Relaxed surfaces of V2MgB5 (R-3m)

Miller indices refer to the conventional cell with roughly a = 3.0 Å, c = 54.5 Å. A slab's termination, or an adsorbate's site, needn't be the most stable one. Unless it was free, the lattice is the bulk crystal's, which may come from another functional.

A (0001) slab (10 B, 2 Mg and 4 V atoms), relaxed in r2SCAN:
16
Lattice="2.9983 0 0 -1.4991 2.5966 0 0 0 30.1987" pbc="T T F"
Mg 0 0 7.22
B 1.499 0.866 9.058
B 0 1.731 9.058
V 0 0 10.62
B 1.499 0.866 12.091
B 0 1.731 12.091
V 0 0 13.598
B 1.499 0.866 15.099
B 0 1.731 15.099
V 0 0 16.6
B 1.499 0.866 18.108
B 0 1.731 18.108
V 0 0 19.579
B 1.499 0.866 21.141
B 0 1.731 21.141
Mg 0 0 22.979

A (0 1 -1 11) slab (50 B, 10 Mg and 20 V atoms), relaxed in r2SCAN:
80
Lattice="2.9983 0 0 1.4991 20.5684 0 0 0 25.8515" pbc="T T F"
Mg 2.998 18.59 6.864
B 1.499 16.861 7.419
B 1.499 6.828 7.73
B 1.499 10.094 7.701
V 2.998 8.527 7.825
B 2.998 16.491 8.003
B 2.998 6.3 8.218
B 2.998 13.239 8.333
V 1.499 14.859 8.409
B 2.998 3.075 8.565
V 1.499 4.685 8.61
B 1.499 12.715 8.839
Mg 2.998 0.585 8.863
B 1.499 2.517 9.121
V 2.998 11.061 9.104
B 1.499 9.374 9.219
Mg 1.499 17.847 9.601
B 2.998 15.825 9.721
B 2.998 5.571 9.949
V 1.499 7.259 9.992
B 2.998 8.946 9.951
B 1.499 12.023 10.546
B 1.499 15.455 10.502
V 2.998 13.703 10.588
B 1.499 1.677 10.694
B 1.499 5.132 10.724
V 2.998 3.438 10.765
B 2.998 11.612 11.327
B 2.998 8.156 11.443
V 1.499 9.888 11.392
Mg 2.998 19.853 11.404
B 2.998 1.253 11.472
Mg 2.998 16.666 12.03
B 1.499 14.67 12.056
B 1.499 4.298 12.232
V 2.998 6.032 12.212
B 1.499 7.749 12.174
V 1.499 12.491 12.812
B 2.998 14.267 12.833
B 2.998 10.807 12.863
B 2.998 0.428 13.019
V 1.499 2.204 13.04
B 2.998 3.888 12.989
V 2.998 8.663 13.64
B 1.499 10.396 13.62
B 1.499 6.945 13.677
B 1.499 0.024 13.795
Mg 1.499 18.597 13.822
B 2.998 6.539 14.409
B 2.998 13.442 14.38
Mg 1.499 15.41 14.448
B 2.998 3.082 14.525
V 1.499 4.806 14.459
B 1.499 9.562 15.127
V 2.998 11.257 15.086
B 1.499 13.018 15.157
V 2.999 0.991 15.264
B 1.499 2.672 15.306
B 2.999 19.808 15.35
B 2.998 5.749 15.9
V 1.499 7.436 15.86
B 2.998 9.123 15.903
B 1.499 19.438 16.131
Mg 2.998 17.416 16.25
B 1.499 5.32 16.633
V 2.999 3.634 16.747
B 1.499 12.177 16.731
B 1.499 1.98 17.012
Mg 2.998 14.109 16.989
V 1.499 10.01 17.242
B 2.998 11.62 17.286
V 2.998 20.404 17.442
B 2.998 1.456 17.518
B 2.998 8.395 17.633
B 1.499 18.772 17.849
V 2.998 6.168 18.026
B 1.499 7.866 18.122
B 1.499 4.601 18.151
B 2.998 18.402 18.432
Mg 1.499 16.673 18.988

A (1 0 -1 10) slab (50 B, 10 Mg and 20 V atoms), relaxed in r2SCAN with the first 28 atoms held:
80
Lattice="2.9983 0 0 0 20.1824 0 0 0 26.255" pbc="T T F"
V 1.499 8.342 11.007
B 0 10.045 11.156
B 0 16.957 11.708
B 1.499 10.417 11.938
V 1.499 18.66 11.857
B 0 0.256 11.971
V 0 12.144 12.076
B 1.499 13.872 12.214
Mg 1.499 5.324 12.44
B 0 7.304 12.458
B 1.499 0.629 12.752
Mg 0 2.61 12.77
B 0 14.244 12.996
V 1.499 15.972 13.133
B 1.499 7.678 13.238
B 0 17.698 13.272
V 0 9.455 13.353
B 1.499 11.159 13.502
B 1.499 18.07 14.053
V 0 19.774 14.203
B 1.499 1.369 14.317
B 0 11.531 14.284
V 1.499 13.257 14.422
B 0 14.986 14.56
Mg 0 6.437 14.785
B 1.499 8.418 14.803
B 0 1.743 15.098
Mg 1.499 3.723 15.116
Mg 1.499 3.424 7.332
B 0 18.357 7.526
V 0 10.129 7.6
B 1.499 11.694 7.575
B 0 5.213 7.8
Mg 0 0.496 7.869
B 1.499 18.614 7.927
B 0 12.197 8.134
B 1.499 5.623 8.351
V 1.499 13.807 8.604
B 0 15.457 8.618
B 1.499 8.937 8.712
V 0 7.194 8.808
B 1.499 15.919 9.222
B 0 9.316 9.569
V 0 17.547 9.584
B 1.499 19.332 9.568
V 1.499 11.052 9.778
B 0 12.784 9.865
Mg 0 4.231 10.004
B 1.499 6.245 10.112
Mg 1.499 1.494 10.364
B 0 19.717 10.368
B 1.499 13.141 10.663
V 0 14.868 10.824
B 0 6.556 10.901
B 1.499 16.57 10.922
B 1.499 15.361 15.358
V 0 17.066 15.446
B 0 8.792 15.611
V 1.499 10.544 15.643
B 1.499 18.789 15.604
B 0 12.261 15.841
B 0 19.143 16.398
V 1.499 0.671 16.492
B 1.499 12.641 16.639
B 0 2.457 16.684
V 0 14.363 16.732
B 1.499 16.022 17.039
B 0 9.514 17.245
Mg 1.499 7.597 17.299
B 1.499 2.748 17.514
Mg 0 4.727 17.723
B 0 16.483 17.65
V 1.499 18.13 17.668
B 1.499 10.016 17.836
V 0 11.604 17.875
B 0 19.733 18.133
B 1.499 13.285 18.356
B 1.499 0.043 18.69
V 0 1.611 18.651
B 0 13.553 18.796

A (11-23) slab (70 B, 14 Mg and 28 V atoms), relaxed in r2SCAN:
112
Lattice="5.1932 0 0 -0.8655 18.2937 0 0 0 24.8061" pbc="T T F"
Mg 1.762 10.723 6.859
B -0.024 12.133 7.437
B 3.514 12.158 7.436
V 1.74 13.474 7.727
B -0.011 14.939 7.689
B 3.489 14.932 7.686
Mg 2.567 6.967 7.939
B -0.025 17.907 7.925
B 3.487 17.906 7.926
V 1.735 16.411 7.956
B 0.838 2.588 8.148
B 4.339 2.59 8.148
V 2.593 1.092 8.186
B 0.812 5.389 8.341
B 4.349 5.387 8.338
V 2.585 4.04 8.411
Mg 4.323 10.078 8.49
B 0.871 11.825 8.921
B 2.613 11.835 8.924
V 4.341 13.342 9.116
B 0.869 14.815 9.192
B 2.608 14.815 9.191
V 4.331 16.299 9.333
B 0.859 17.791 9.414
B 2.603 17.792 9.415
V -0.004 0.983 9.563
B 1.72 2.477 9.652
B 3.458 2.478 9.652
Mg -0.035 7.23 9.745
V -0.011 3.93 9.809
B 1.709 5.475 9.849
B 3.452 5.47 9.849
Mg 1.747 9.854 10.11
B 3.47 11.648 10.425
B 0.018 11.655 10.428
V 1.742 13.214 10.581
B 0.008 14.683 10.692
B 3.469 14.682 10.692
V 1.735 16.181 10.811
B 0.001 17.673 10.917
B 3.461 17.673 10.917
V 2.593 0.87 11.042
B 0.858 2.369 11.155
B 4.32 2.369 11.155
V 2.586 3.84 11.271
B 0.852 5.397 11.369
B 4.31 5.405 11.369
Mg 2.562 7.177 11.43
Mg 4.354 9.748 11.751
B 0.875 11.522 11.929
B 2.616 11.523 11.93
V 4.338 13.093 12.057
B 0.879 14.555 12.171
B 2.598 14.555 12.17
V 4.331 16.062 12.288
B 0.865 17.556 12.403
B 2.597 17.557 12.403
V -0.003 0.757 12.518
B 1.73 2.265 12.636
B 3.449 2.264 12.635
V -0.011 3.726 12.749
B 1.712 5.297 12.876
B 3.453 5.297 12.877
Mg -0.027 7.071 13.055
Mg 1.766 9.643 13.376
B 0.018 11.414 13.437
B 3.476 11.422 13.437
V 1.742 12.979 13.535
B 0.008 14.451 13.651
B 3.469 14.451 13.651
V 1.735 15.949 13.764
B 0.001 17.44 13.889
B 3.461 17.44 13.889
V 2.592 0.639 13.995
B 0.859 2.137 14.114
B 4.32 2.136 14.114
V 2.586 3.606 14.225
B 0.857 5.171 14.381
B 4.31 5.164 14.378
Mg 2.58 6.965 14.697
B 0.875 11.35 14.957
B 2.619 11.344 14.957
V 4.338 12.889 14.997
Mg 4.362 9.59 15.061
B 0.87 14.341 15.154
B 2.608 14.342 15.155
V 4.332 15.837 15.243
B 0.859 17.321 15.392
B 2.603 17.322 15.392
V -0.003 0.521 15.473
B 1.72 2.005 15.615
B 3.459 2.005 15.614
V -0.013 3.477 15.69
B 1.714 4.985 15.883
B 3.456 4.995 15.885
Mg 0.004 6.741 16.316
V 1.743 12.78 16.395
B -0.022 11.433 16.468
B 3.516 11.431 16.465
V 1.735 15.728 16.62
B -0.011 14.23 16.658
B 3.489 14.231 16.658
V 2.593 0.409 16.851
Mg 1.761 9.853 16.868
B -0.025 17.207 16.88
B 3.487 17.207 16.881
B 0.839 1.888 17.12
B 4.339 1.88 17.117
V 2.588 3.346 17.079
B 0.814 4.661 17.37
B 4.352 4.687 17.37
Mg 2.565 6.097 17.947

A (11-20) slab (70 B, 14 Mg and 28 V atoms), relaxed in r2SCAN:
112
Lattice="5.1932 0 0 1.7311 18.2322 0 0 0 23.5548" pbc="T T F"
Mg 5.205 7.282 6.786
Mg 1.719 10.95 6.786
B 1.769 5.775 7.249
B 3.423 5.79 7.25
B 3.501 12.443 7.25
B 5.155 12.457 7.249
B 1.756 -0.001 7.286
B 3.437 0.001 7.286
B 1.749 2.984 7.277
B 3.443 2.979 7.278
B 5.175 15.249 7.277
B 3.482 15.253 7.278
V 5.193 1.491 7.432
V 5.191 4.44 7.432
V 1.733 13.792 7.432
V 1.731 16.741 7.432
Mg 2.569 7.771 8.435
Mg 4.356 10.461 8.435
B 0.872 0 8.779
B 4.321 0 8.779
V 2.596 1.493 8.814
B 0.869 2.986 8.787
B 4.323 2.985 8.788
V 2.598 4.453 8.828
B 0.869 5.987 8.751
B 4.316 5.989 8.75
B 2.608 12.243 8.75
B 6.055 12.245 8.751
V 4.326 13.779 8.828
B 2.601 15.248 8.788
B 6.055 15.247 8.787
V 4.328 16.739 8.814
Mg 5.168 7.819 10.145
Mg 1.757 10.413 10.145
B 1.73 0 10.287
B 3.463 0 10.287
V 5.193 1.495 10.296
B 1.73 2.997 10.294
B 3.462 2.997 10.294
V 5.191 4.476 10.296
B 1.725 6.038 10.267
B 3.459 6.036 10.268
B 3.465 12.197 10.268
B 5.2 12.194 10.267
V 1.733 13.757 10.296
B 3.462 15.235 10.294
B 5.195 15.235 10.294
V 1.731 16.738 10.296
B 0.866 0 11.777
B 4.328 0 11.777
V 2.596 1.498 11.777
B 0.858 3.01 11.777
B 4.333 3.01 11.777
V 2.597 4.472 11.777
B 0.867 6.048 11.777
B 4.316 6.057 11.777
Mg 2.566 7.826 11.777
Mg 4.359 10.406 11.777
B 2.608 12.175 11.777
B 6.058 12.185 11.777
V 4.327 13.76 11.777
B 2.591 15.222 11.777
B 6.066 15.222 11.777
V 4.328 16.734 11.777
B 1.73 0 13.268
B 3.463 0 13.268
V 5.193 1.495 13.259
B 1.73 2.997 13.261
B 3.462 2.997 13.261
V 5.191 4.476 13.259
B 1.725 6.038 13.288
B 3.459 6.036 13.287
B 3.465 12.197 13.287
B 5.2 12.194 13.288
V 1.733 13.757 13.259
B 3.462 15.235 13.261
B 5.195 15.235 13.261
V 1.731 16.738 13.259
Mg 5.168 7.819 13.409
Mg 1.757 10.413 13.409
V 2.596 1.493 14.741
V 2.598 4.453 14.727
V 4.326 13.779 14.727
V 4.328 16.739 14.741
B 0.872 0 14.776
B 4.321 0 14.776
B 0.869 2.986 14.768
B 4.323 2.985 14.767
B 0.869 5.987 14.804
B 4.316 5.989 14.804
B 2.608 12.243 14.804
B 6.055 12.245 14.804
B 2.601 15.248 14.767
B 6.055 15.247 14.768
Mg 2.569 7.771 15.12
Mg 4.356 10.461 15.12
V 5.193 1.491 16.123
V 5.191 4.44 16.123
V 1.733 13.792 16.123
V 1.731 16.741 16.123
B 1.756 -0.001 16.269
B 3.437 0.001 16.269
B 1.749 2.984 16.278
B 3.443 2.979 16.277
B 1.769 5.775 16.306
B 3.423 5.79 16.305
B 3.501 12.443 16.305
B 5.155 12.457 16.306
B 5.175 15.249 16.278
B 3.482 15.253 16.277
Mg 5.205 7.282 16.769
Mg 1.719 10.95 16.769

A (11-26) slab (70 B, 14 Mg and 28 V atoms), relaxed in r2SCAN:
112
Lattice="5.1932 0 0 1.7311 18.4771 0 0 0 25.9733" pbc="T T F"
Mg 1.741 10.129 6.77
B 3.507 11.402 7.534
B 5.164 11.397 7.536
V 1.738 12.68 7.961
B 3.486 14.125 8.049
B 5.179 14.125 8.051
Mg 4.347 9.232 8.4
V 1.734 15.572 8.454
B 3.486 17.059 8.563
B 5.168 17.062 8.563
V 5.189 0.028 8.961
B 2.607 10.923 8.983
B 6.061 10.924 8.982
B 1.744 1.524 9.065
B 3.437 1.523 9.065
Mg 5.173 5.884 9.227
V 4.331 12.402 9.321
V 5.184 2.936 9.463
B 1.757 4.272 9.511
B 3.413 4.273 9.513
B 2.606 13.871 9.539
B 6.059 13.869 9.539
V 4.33 15.329 9.813
Mg 1.724 8.822 9.994
B 2.602 16.806 10.036
B 6.052 16.806 10.035
V 4.324 18.267 10.322
B 3.466 10.592 10.464
B 5.206 10.589 10.464
B 0.863 1.267 10.552
B 4.318 1.267 10.552
V 2.589 2.696 10.849
V 1.739 12.138 10.764
B 0.861 4.226 11.026
B 4.309 4.232 11.026
B 3.467 13.591 11.015
B 5.198 13.589 11.015
Mg 2.565 5.98 11.073
V 1.733 15.073 11.277
B 3.461 16.545 11.52
B 5.194 16.545 11.519
Mg 4.339 8.55 11.607
V 1.729 18.017 11.787
B 2.612 10.322 11.949
B 6.062 10.315 11.946
B 1.725 1.019 12.038
B 3.457 1.019 12.037
V 4.336 11.876 12.22
V 5.185 2.475 12.29
B 1.719 4.021 12.533
B 3.453 4.022 12.535
B 2.596 13.322 12.473
B 6.07 13.321 12.472
V 4.332 14.813 12.733
Mg 5.17 5.783 12.755
B 2.597 16.288 12.987
B 6.059 16.288 12.987
Mg 1.754 8.316 13.219
V 4.324 17.762 13.24
B 3.472 10.077 13.438
B 5.206 10.077 13.44
B 0.854 0.777 13.501
B 4.328 0.776 13.501
V 1.739 11.623 13.684
V 2.589 2.223 13.754
B 3.467 13.08 13.936
B 5.199 13.08 13.936
B 0.863 3.783 14.027
B 4.312 3.776 14.025
V 1.733 14.558 14.187
Mg 2.585 5.549 14.366
B 3.462 16.031 14.454
B 5.194 16.031 14.454
V 1.729 17.503 14.697
Mg 4.359 8.118 14.9
B 2.615 9.866 14.947
B 6.064 9.873 14.947
B 1.726 0.509 14.958
B 3.457 0.508 14.958
V 4.335 11.402 15.124
V 5.185 1.961 15.21
B 2.607 12.832 15.421
B 6.061 12.831 15.421
B 1.719 3.509 15.51
B 3.458 3.506 15.51
V 4.331 14.309 15.651
B 2.603 15.77 15.938
B 6.053 15.769 15.938
Mg 5.201 5.276 15.979
V 4.325 17.247 16.16
B 0.865 0.229 16.434
B 4.318 0.228 16.434
B 3.511 9.826 16.46
B 5.167 9.826 16.463
V 1.74 11.162 16.51
V 2.593 1.696 16.652
Mg 1.751 8.214 16.746
B 3.487 12.576 16.908
B 5.181 12.575 16.908
B 0.863 3.175 16.991
B 4.318 3.176 16.991
V 1.735 14.07 17.012
B 3.487 15.514 17.41
B 5.169 15.516 17.41
V 1.729 17.003 17.519
Mg 2.578 4.866 17.573
B 3.476 18.45 17.922
B 5.17 18.451 17.924
V 5.186 1.418 18.013
B 1.761 2.702 18.438
B 3.417 2.697 18.44
Mg 5.183 3.97 19.203

A (1 0 -1 10) slab (50 B, 10 Mg and 20 V atoms), relaxed in r2SCAN with the first 30 atoms held:
80
Lattice="2.9983 0 0 0 20.1824 0 0 0 26.2077" pbc="T T F"
B 1.499 12.132 10.926
B 0 1.97 10.96
V 0 13.91 11.04
B 1.499 15.613 11.19
B 1.499 2.342 11.741
V 0 4.046 11.891
B 1.499 5.823 12.005
B 0 15.985 11.971
V 1.499 17.711 12.11
B 0 19.44 12.247
Mg 0 10.891 12.473
B 1.499 12.872 12.491
B 0 6.197 12.786
Mg 1.499 8.177 12.803
B 1.499 19.811 13.029
V 0 1.357 13.167
B 1.499 3.084 13.305
B 0 13.245 13.272
V 1.499 15.023 13.386
B 0 16.727 13.535
B 0 3.456 14.087
V 1.499 5.159 14.236
B 1.499 17.098 14.317
B 0 6.937 14.35
V 0 18.825 14.456
B 1.499 0.371 14.593
Mg 1.499 12.005 14.819
B 0 13.986 14.837
B 1.499 7.31 15.131
Mg 0 9.291 15.149
Mg 0 9.005 7.302
B 0 13.935 7.355
B 1.499 3.746 7.558
V 1.499 15.504 7.582
B 0 17.21 7.61
B 1.499 10.762 7.83
Mg 1.499 6.064 7.908
B 0 3.998 7.958
B 1.499 17.718 8.134
B 0 11.158 8.395
V 0 19.326 8.617
B 1.499 0.822 8.652
V 1.499 12.866 8.682
B 0 14.552 8.913
B 0 1.288 9.248
V 1.499 2.921 9.611
B 0 4.713 9.602
B 1.499 14.926 9.663
V 0 16.63 9.827
B 1.499 18.335 9.888
Mg 1.499 9.797 10.028
B 0 11.818 10.105
B 1.499 5.097 10.401
Mg 0 7.059 10.403
B 0 18.708 10.692
V 1.499 0.246 10.847
B 0 0.744 15.416
V 1.499 2.453 15.479
B 0 4.168 15.638
B 1.499 14.376 15.661
V 0 16.122 15.68
B 1.499 17.819 15.841
B 1.499 4.523 16.432
V 0 6.239 16.528
B 0 18.216 16.592
B 1.499 8.026 16.716
V 1.499 19.91 16.791
B 0 1.359 17.159
Mg 0 13.218 17.348
B 1.499 15.163 17.256
B 0 8.321 17.546
B 1.499 1.87 17.691
V 0 3.507 17.703
Mg 1.499 10.305 17.755
B 0 15.689 17.876
V 1.499 17.302 17.944
B 0 18.882 18.141
B 1.499 5.116 18.16
B 0 5.611 18.719
V 1.499 7.178 18.683

A (1 0 -1 10) slab (50 B, 10 Mg and 20 V atoms), relaxed in r2SCAN:
80
Lattice="2.9983 0 0 0 20.1824 0 0 0 25.737" pbc="T T F"
B 0 19.107 7.355
V 1.499 0.501 7.51
B 0 2.118 7.527
Mg 1.499 7.813 7.694
B 1.499 12.715 7.746
V 0 14.269 7.931
B 1.499 15.941 7.877
Mg 0 4.624 7.98
B 1.499 2.663 8.12
B 0 9.593 8.2
B 0 16.47 8.392
V 1.499 18.107 8.716
B 1.499 10.001 8.768
B 0 19.816 8.889
V 0 11.687 9.062
B 1.499 13.37 9.297
B 1.499 0.052 9.631
V 0 1.751 9.731
B 1.499 3.497 9.688
B 0 13.761 10.044
V 1.499 15.46 10.141
B 0 17.147 10.121
Mg 1.499 5.912 10.44
Mg 0 8.687 10.389
B 0 3.927 10.477
B 1.499 10.691 10.484
B 1.499 17.545 10.922
V 0 19.253 11.041
B 1.499 0.815 11.152
B 0 11.024 11.289
V 1.499 12.789 11.453
B 0 14.498 11.57
B 0 1.202 11.896
V 1.499 2.917 11.983
B 0 4.706 12.038
B 1.499 14.879 12.314
V 0 16.607 12.394
B 1.499 18.317 12.477
B 1.499 5.085 12.849
Mg 1.499 9.799 12.82
Mg 0 7.043 12.917
B 0 11.757 12.888
V 1.499 0.234 13.343
B 0 18.708 13.26
B 0 1.963 13.423
B 1.499 12.136 13.699
V 0 13.925 13.754
B 1.499 15.64 13.841
B 1.499 2.343 14.167
V 0 4.053 14.284
B 1.499 5.817 14.448
B 0 16.027 14.585
V 1.499 17.771 14.696
B 0 19.479 14.815
B 0 6.15 15.253
Mg 1.499 8.155 15.348
Mg 0 10.93 15.297
B 1.499 12.915 15.26
V 0 1.382 15.596
B 1.499 19.877 15.616
B 1.499 3.081 15.693
B 0 13.345 16.049
V 1.499 15.091 16.006
B 0 16.79 16.106
B 0 3.472 16.44
V 1.499 5.154 16.676
B 1.499 17.208 16.848
B 0 6.84 16.969
V 0 18.917 17.021
B 1.499 0.371 17.345
B 1.499 7.249 17.537
B 0 14.179 17.617
V 1.499 2.572 17.806
Mg 1.499 12.218 17.757
B 0 0.901 17.86
B 0 4.127 17.991
Mg 0 9.028 18.043
B 1.499 14.724 18.21
V 0 16.341 18.227
B 1.499 17.917 18.382

A (10-17) slab (50 B, 10 Mg and 20 V atoms), relaxed in r2SCAN with the first 29 atoms held:
80
Lattice="2.9983 0 0 -1.4991 19.2125 0 0 0 26.7447" pbc="T T F"
B 0 3.544 11.252
V 1.499 11.687 11.282
B 1.499 16.483 11.512
B 0 13.36 11.638
V 0 18.182 11.86
B 1.499 3.819 12.072
B 0 0.666 12.208
Mg 0 5.783 12.332
Mg 1.499 8.517 12.336
B 1.499 13.633 12.459
B 0 10.48 12.595
V 0 15.33 12.808
B 1.499 0.94 13.029
B 1.499 17.029 13.155
V 0 2.612 13.386
B 1.499 10.756 13.416
B 1.499 4.363 13.716
V 0 12.506 13.746
B 0 17.302 13.976
B 1.499 14.179 14.102
V 1.499 19.001 14.324
B 0 4.638 14.537
B 1.499 1.485 14.672
Mg 1.499 6.602 14.796
Mg 0 9.336 14.8
B 0 14.452 14.923
B 1.499 11.299 15.059
V 1.499 16.149 15.272
B 0 1.759 15.493
Mg 1.499 7.198 7.018
Mg 0 3.956 7.258
B 1.499 18.408 7.472
B 1.499 12.136 7.623
B 0 8.9 7.715
B 0 18.617 7.948
V 0 13.664 8.031
B 1.499 15.342 8.246
B 1.499 9.249 8.32
V 0 1.003 8.629
B 1.499 2.674 8.779
V 0 10.92 8.804
B 0 15.729 8.914
B 1.499 12.568 9.244
V 1.499 17.344 9.421
B 0 2.995 9.556
B 0 19.057 9.728
Mg 1.499 4.95 9.773
Mg 0 7.723 9.796
B 0 12.845 10.035
B 1.499 9.724 10.087
V 1.499 14.528 10.403
B 0 0.12 10.568
B 0 16.203 10.673
B 0 9.954 10.921
V 1.499 1.804 10.951
B 0 17.842 15.628
V 1.499 3.409 15.81
B 0 11.595 15.921
B 0 5.196 16.179
V 1.499 13.318 16.155
B 0 14.978 16.523
B 1.499 18.106 16.475
V 1.499 0.585 16.756
B 1.499 5.394 17.02
B 0 2.283 17.149
B 1.499 15.275 17.317
Mg 1.499 10.266 17.447
Mg 0 7.403 17.571
B 0 12.182 17.601
V 0 16.915 17.702
B 1.499 2.542 18.043
V 0 4.24 18.125
B 1.499 12.623 18.281
B 1.499 18.497 18.258
V 0 14.208 18.552
B 1.499 5.755 18.912
B 1.499 15.754 18.933
B 0 18.94 18.887
V 0 1.263 19.031
B 0 5.885 19.417

A (10-17) slab (50 B, 10 Mg and 20 V atoms), relaxed in r2SCAN:
80
Lattice="2.9983 0 0 -1.4991 19.2125 0 0 0 26.877" pbc="T T F"
Mg 0 6.581 6.865
B 0 11.242 7.647
B 1.499 8.173 7.693
V 1.5 12.762 8.014
B 1.499 17.607 8.041
B 0 14.425 8.168
B 0 8.468 8.319
V 0 19.15 8.384
B 0 1.537 8.6
B 1.499 14.884 8.741
V 1.499 10.085 8.835
B 1.499 2.002 9.26
Mg 0 3.959 9.267
B 0 11.713 9.262
V 0 16.458 9.271
B 1.499 18.128 9.649
Mg 1.5 6.866 9.69
B 0 8.886 10.106
B 1.499 11.999 10.052
V 0 13.665 10.357
B 0 18.45 10.438
B 1.499 15.336 10.546
V 0 0.905 10.753
B 1.499 2.65 10.91
B 1.5 9.117 10.944
V 0 10.85 11.325
B 0 15.63 11.39
B 1.499 12.534 11.656
V 1.499 17.308 11.718
B 0 2.964 11.753
Mg 1.499 4.912 11.984
B 0 19.019 12.042
Mg 0 7.695 12.285
B 0 12.817 12.441
B 1.499 9.649 12.619
V 1.499 14.521 12.734
B 0 0.098 12.828
B 0 16.202 13.026
V 1.499 1.783 13.125
B 0 3.549 13.406
B 0 9.932 13.471
V 1.499 11.698 13.752
B 1.499 16.492 13.851
B 0 13.382 14.049
V 0 18.172 14.143
B 1.499 3.831 14.258
B 0 0.664 14.436
Mg 0 5.786 14.592
B 1.499 13.674 14.835
Mg 1.499 8.569 14.893
B 0 10.517 15.124
B 1.499 0.946 15.221
V 0 15.385 15.159
B 1.499 17.063 15.487
V 0 2.631 15.552
B 1.499 4.364 15.933
B 1.499 10.831 15.967
V 0 12.575 16.124
B 0 17.357 16.331
B 1.499 14.243 16.439
V 1.499 19.028 16.52
B 1.499 1.482 16.825
B 0 4.595 16.771
Mg 1.499 6.615 17.187
B 0 14.565 17.228
B 0 1.767 17.615
Mg 0 9.522 17.61
B 1.499 11.479 17.617
V 1.499 16.235 17.606
V 1.499 3.396 18.042
B 0 17.81 18.136
B 0 11.944 18.277
V 1.499 13.543 18.493
B 0 5.012 18.558
B 1.499 18.268 18.709
B 0 15.086 18.836
V 1.498 0.719 18.863
B 0 2.239 19.23
B 1.499 5.307 19.184
Mg 0 6.899 20.012

A (01-18) slab (50 B, 10 Mg and 20 V atoms), relaxed in r2SCAN with the first 30 atoms held:
80
Lattice="2.9983 0 0 0 19.5028 0 0 0 26.6056" pbc="T T F"
B 1.499 0.656 11.234
B 1.499 10.48 11.262
V 1.499 15.332 11.253
Mg 0 8.505 11.437
B 0 13.622 11.529
B 0 0.35 12.043
Mg 0 5.466 12.135
B 1.499 3.491 12.311
B 1.499 13.315 12.338
V 1.499 18.142 12.32
V 0 11.629 12.624
B 0 16.43 12.595
B 1.499 9.863 12.879
B 0 3.186 13.121
V 1.499 1.421 13.376
B 1.499 16.123 13.404
B 0 9.559 13.689
V 0 14.411 13.68
B 0 19.237 13.661
Mg 1.499 7.583 13.865
B 1.499 12.7 13.956
B 1.499 18.93 14.471
Mg 1.499 4.544 14.562
B 0 2.569 14.738
V 0 17.22 14.747
B 0 12.393 14.766
B 1.499 15.508 15.023
V 1.499 10.707 15.051
B 0 8.942 15.306
B 1.499 2.264 15.548
Mg 0 6.877 6.839
B 1.499 5.163 7.495
B 1.499 15.087 7.578
V 1.499 0.325 7.686
B 0 18.288 7.758
V 0 13.529 7.892
B 0 4.834 8.094
B 1.499 11.932 8.094
B 1.499 17.814 8.366
B 0 1.572 8.711
V 1.499 3.305 8.674
Mg 1.499 9.496 8.708
B 0 11.452 8.752
V 0 16.2 8.852
B 1.499 14.54 9.173
B 1.499 1.261 9.596
Mg 1.499 6.382 9.595
B 0 4.369 9.892
V 0 19.053 9.929
B 0 14.21 9.953
B 1.499 17.341 10.13
V 1.499 12.527 10.25
B 0 10.786 10.397
B 1.499 4.115 10.701
V 0 2.344 10.951
B 0 17.041 10.966
V 0 0.523 15.739
B 0 15.192 15.847
V 1.499 13.513 16.048
B 1.499 8.688 16.144
B 1.499 18.322 16.084
B 0 11.818 16.341
Mg 0 6.668 16.409
B 0 18.006 16.906
B 1.499 11.515 17.119
V 1.499 16.281 17.148
Mg 0 3.593 17.237
B 1.499 1.671 17.25
V 0 9.857 17.47
B 0 14.644 17.584
B 0 1.214 17.879
B 1.499 8.191 17.901
V 1.499 19.137 18.052
B 1.499 14.231 18.235
V 0 12.544 18.381
B 0 7.865 18.508
B 1.499 11 18.715
B 0 17.492 18.659
B 1.499 17.263 19.124
Mg 1.499 6.209 19.222
